Relaxed surfaces of PdAg (R-3m)

Miller indices refer to the conventional cell with roughly a = 2.8 Å, c = 13.8 Å. A slab's termination, or an adsorbate's site, needn't be the most stable one. Unless it was free, the lattice is the bulk crystal's, which may come from another functional.

A (01-12) slab with Ag4 beyond the crystal's formula (8 Ag and 4 Pd atoms), relaxed in r2SCAN:
12
Lattice="2.8246 0 0 0 4.8965 0 0 0 25.9325" pbc="T T F"
Ag 1.412 2.461 7.119
Ag 0 0 7.191
Ag 0 1.653 9.491
Pd 1.412 4.076 9.512
Ag 1.412 0.822 11.808
Pd 0 3.27 11.819
Ag 0 0.002 14.125
Pd 1.412 2.45 14.114
Pd 0 1.643 16.42
Ag 1.412 4.067 16.442
Ag 1.412 0.823 18.741
Ag 0 3.259 18.813

A (01-12) slab with Ag4 beyond the crystal's formula (14 Ag and 10 Pd atoms), relaxed in r2SCAN:
24
Lattice="4.8965 0 0 0 5.6491 0 0 0 25.9325" pbc="T T F"
Ag 2.457 1.425 7.118
Ag 2.457 4.221 7.117
Ag 4.89 5.647 7.183
Pd 4.887 2.824 7.283
Pd 4.071 1.41 9.523
Ag 1.647 2.823 9.492
Pd 4.07 4.235 9.527
Ag 1.649 5.647 9.477
Pd 3.268 0 11.818
Ag 0.821 1.41 11.806
Pd 3.268 2.824 11.823
Ag 0.822 4.238 11.807
Pd 2.452 1.413 14.109
Ag 0.003 2.827 14.126
Pd 2.452 4.237 14.115
Ag 0.001 5.648 14.125
Pd 1.65 0.001 16.406
Ag 4.073 1.413 16.44
Pd 1.649 2.827 16.409
Ag 4.071 4.239 16.456
Pd 0.832 1.413 18.65
Ag 0.83 4.239 18.75
Ag 3.263 0.016 18.816
Ag 3.263 2.812 18.814

A (01-12) slab (6 Ag and 6 Pd atoms), relaxed in r2SCAN:
12
Lattice="2.8246 0 0 0 4.8965 0 0 0 25.9325" pbc="T T F"
Ag 1.412 2.419 7.115
Pd 0 4.847 7.293
Ag 0 1.638 9.483
Pd 1.412 4.059 9.54
Ag 1.412 0.818 11.807
Pd 0 3.262 11.82
Ag 0 0.005 14.125
Pd 1.412 2.458 14.113
Pd 0 1.661 16.393
Ag 1.412 4.082 16.449
Pd 1.412 0.872 18.64
Ag 0 3.301 18.817
